Relaxed structures: I4/mmm Pa(101) on I41/amd YSi2(101)

3 cells of Pa(101) on 1 of YSi2(101), with [010] along [010]; the film is strained by +1.1% and +0.0% in the plane and −0.6% along its normal. The learned potential PET-MAD placed the film on the substrate, for up to three pairs of terminations. DFT then relaxed up to 6 Å on each side of the interface, with the rest of the substrate held and the rest of the film rigid, and the same atoms of each slab alone.

The interface (15 Pa, 16 Si and 8 Y atoms), relaxed in r2SCAN+rVV10:
39
Lattice="3.9527 0 0 -1.9764 7.5596 0 0 0 40.32" pbc="T T F"
Si -0.001 1.361 7.057
Y 1.974 3.437 7.762
Y -0.002 7.306 8.633
Si -0.002 1.951 9.295
Si 0 4.281 9.828
Si 1.977 5.503 10.107
Si 0 0.205 10.834
Y 1.975 2.624 11.479
Y 0 6.105 12.392
Si 0 0.91 13.032
Si 0 3.223 13.659
Si 1.976 4.432 13.986
Si 1.976 6.745 14.612
Y 1.976 1.55 15.253
Y 0 5.072 16.207
Si 1.995 7.428 16.842
Si -0.013 2.198 17.46
Si 1.957 3.427 17.866
Si 1.953 5.725 18.489
Y 1.963 0.439 18.987
Y -0.013 4.016 20.055
Si 1.966 6.171 20.885
Si -0.016 0.976 21.095
Si 1.952 2.323 21.511
Pa -0.011 7.124 22.938
Pa 1.959 4.631 23.31
Pa -0.031 2.281 23.643
Pa 1.983 7.407 25.692
Pa 1.982 2.37 25.804
Pa -0.008 4.989 25.754
Pa 1.967 0.354 28.151
Pa -0.009 2.874 28.151
Pa 1.967 5.394 28.151
Pa -0.044 0.733 30.618
Pa 1.932 3.253 30.618
Pa -0.044 5.773 30.618
Pa 1.92 0.784 33.008
Pa -0.057 3.304 33.008
Pa 1.92 5.824 33.008

The slab of I41/amd YSi2(101) alone (16 Si and 8 Y atoms), relaxed in r2SCAN+rVV10:
24
Lattice="3.9527 0 0 -1.9764 7.5596 0 0 0 28" pbc="T T F"
Si -0.001 1.361 6.724
Y 1.974 3.437 7.429
Y -0.002 7.306 8.3
Si -0.002 1.951 8.962
Si 0 4.281 9.495
Si 1.977 5.503 9.774
Si 0 0.205 10.501
Y 1.975 2.624 11.146
Y 0 6.105 12.059
Si 0 0.91 12.699
Si 0 3.223 13.326
Si 1.976 4.432 13.653
Si 1.976 6.745 14.279
Y 1.976 1.55 14.92
Y 0 5.072 15.874
Si 1.971 7.444 16.5
Si 0.003 2.196 17.171
Si 1.959 3.404 17.563
Si 1.977 5.711 18.091
Y 1.963 0.359 18.646
Y 0.004 4.035 19.741
Si 1.973 6.211 20.388
Si -0.024 0.932 20.976
Si 1.954 2.168 21.206

The strained slab of I4/mmm Pa(101) alone (15 Pa atoms), relaxed in r2SCAN+rVV10:
15
Lattice="3.9527 0 0 -1.9764 7.5596 0 0 0 23.04" pbc="T T F"
Pa 0.174 1.854 6.843
Pa 2.137 4.309 6.837
Pa 0.162 6.834 6.829
Pa 2.118 2.174 9.186
Pa 0.141 4.689 9.18
Pa -1.839 7.223 9.165
Pa 2.116 0.185 11.59
Pa 0.139 2.705 11.59
Pa 2.116 5.225 11.59
Pa 0.104 0.563 14.057
Pa 2.081 3.083 14.057
Pa 0.104 5.603 14.057
Pa 2.068 0.615 16.447
Pa 0.092 3.135 16.447
Pa 2.068 5.654 16.447

The interface (15 Pa, 16 Si and 8 Y atoms), relaxed in r2SCAN+rVV10:
39
Lattice="3.9527 0 0 -1.9764 7.5596 0 0 0 40.32" pbc="T T F"
Si 0.002 5.507 6.981
Si 1.98 6.709 7.34
Si -0.008 1.476 7.849
Y 1.972 3.71 8.505
Y 0 7.286 9.562
Si 0.001 1.96 10.133
Si 0 4.26 10.768
Si 1.976 5.49 11.084
Si 0.003 0.228 11.739
Y 1.976 2.583 12.369
Y 0 6.105 13.322
Si 0 0.91 13.963
Si 0 3.223 14.589
Si 1.976 4.432 14.917
Si 1.976 6.745 15.543
Y 1.959 1.586 16.191
Y -0.003 5.072 17.103
Si 1.967 7.451 17.768
Si -0.015 2.155 18.444
Si 1.953 3.401 18.735
Si 1.964 5.702 19.327
Y 1.959 0.404 19.994
Y -0.013 4.05 20.812
Si 1.95 6.304 21.602
Pa -0.005 1.252 23.395
Pa 1.983 4.038 23.678
Pa -0.03 6.361 23.7
Pa 1.984 1.729 25.92
Pa -0.006 4.216 26.015
Pa 1.975 6.776 26.012
Pa 0.003 2.242 28.396
Pa 1.98 4.762 28.396
Pa 0.003 7.282 28.396
Pa 3.921 0.101 30.863
Pa 1.945 2.621 30.863
Pa -0.032 5.141 30.863
Pa 1.932 0.152 33.253
Pa -0.044 2.672 33.253
Pa 1.932 5.192 33.253

The slab of I41/amd YSi2(101) alone (16 Si and 8 Y atoms), relaxed in r2SCAN+rVV10:
24
Lattice="3.9527 0 0 -1.9764 7.5596 0 0 0 28" pbc="T T F"
Si 0.002 5.507 6.733
Si 1.98 6.709 7.092
Si -0.008 1.476 7.602
Y 1.972 3.71 8.258
Y 0 7.286 9.314
Si 0.001 1.96 9.886
Si 0 4.26 10.52
Si 1.976 5.49 10.837
Si 0.003 0.228 11.491
Y 1.976 2.583 12.121
Y 0 6.105 13.075
Si 0 0.91 13.715
Si 0 3.223 14.342
Si 1.976 4.432 14.669
Si 1.976 6.745 15.296
Y 1.961 1.667 15.979
Y 0.008 5.065 16.866
Si 1.968 7.539 17.471
Si -0.024 2.263 18.22
Si 1.955 3.446 18.678
Si 1.978 5.803 19.012
Y 1.968 0.389 19.615
Y -0.008 4.422 20.613
Si 1.964 6.452 21.243

The interface (15 Pa, 16 Si and 8 Y atoms), relaxed in r2SCAN+rVV10:
39
Lattice="3.9527 0 0 -1.9764 7.5596 0 0 0 40.32" pbc="T T F"
Y -0.003 7.302 7.301
Si -0.006 1.853 7.552
Si 0 4.227 8.024
Si 1.978 5.453 8.514
Si 0 0.242 9.295
Y 1.974 2.624 9.819
Y -0.001 6.079 10.827
Si 0.002 0.936 11.489
Si 0 3.223 12.069
Si 1.976 4.432 12.396
Si 1.976 6.745 13.023
Y 1.976 1.55 13.663
Y 0 5.072 14.617
Si 1.976 7.436 15.257
Si 0 2.19 15.884
Si 1.965 3.4 16.334
Si 1.955 5.699 16.833
Y 1.955 0.491 17.425
Y -0.011 4.089 18.561
Si 1.959 6.466 19.007
Si -0.038 1.36 19.792
Si 1.943 2.567 20.705
Si 1.944 4.953 20.955
Y -0.027 7.064 20.951
Pa -0.023 3.735 22.878
Pa 2.007 1.534 23.492
Pa 1.963 6.333 23.559
Pa 1.967 4.061 25.704
Pa -0.005 6.543 25.72
Pa -0.014 1.556 25.76
Pa 1.992 2.025 28.134
Pa 0.016 4.545 28.134
Pa 1.992 7.065 28.134
Pa -0.019 2.404 30.601
Pa 1.958 4.924 30.601
Pa -0.019 7.443 30.601
Pa 1.945 2.455 32.991
Pa -0.031 4.975 32.991
Pa 1.945 7.495 32.991

The slab of I41/amd YSi2(101) alone (16 Si and 8 Y atoms), relaxed in r2SCAN+rVV10:
24
Lattice="3.9527 0 0 -1.9764 7.5596 0 0 0 26.88" pbc="T T F"
Y -0.003 7.302 6.604
Si -0.006 1.853 6.856
Si 0 4.227 7.328
Si 1.978 5.453 7.817
Si 0 0.242 8.599
Y 1.974 2.624 9.123
Y -0.001 6.079 10.13
Si 0.002 0.936 10.793
Si 0 3.223 11.372
Si 1.976 4.432 11.7
Si 1.976 6.745 12.326
Y 1.976 1.55 12.966
Y 0 5.072 13.92
Si 1.976 7.436 14.561
Si 0 2.19 15.187
Si 1.973 3.401 15.541
Si 1.946 5.699 16.116
Y 1.961 0.547 16.786
Y -0.018 4.025 17.736
Si 1.968 6.437 18.306
Si -0.026 1.207 19.133
Si 1.95 2.448 19.575
Si 1.945 4.805 20.067
Y -0.028 6.914 20.304
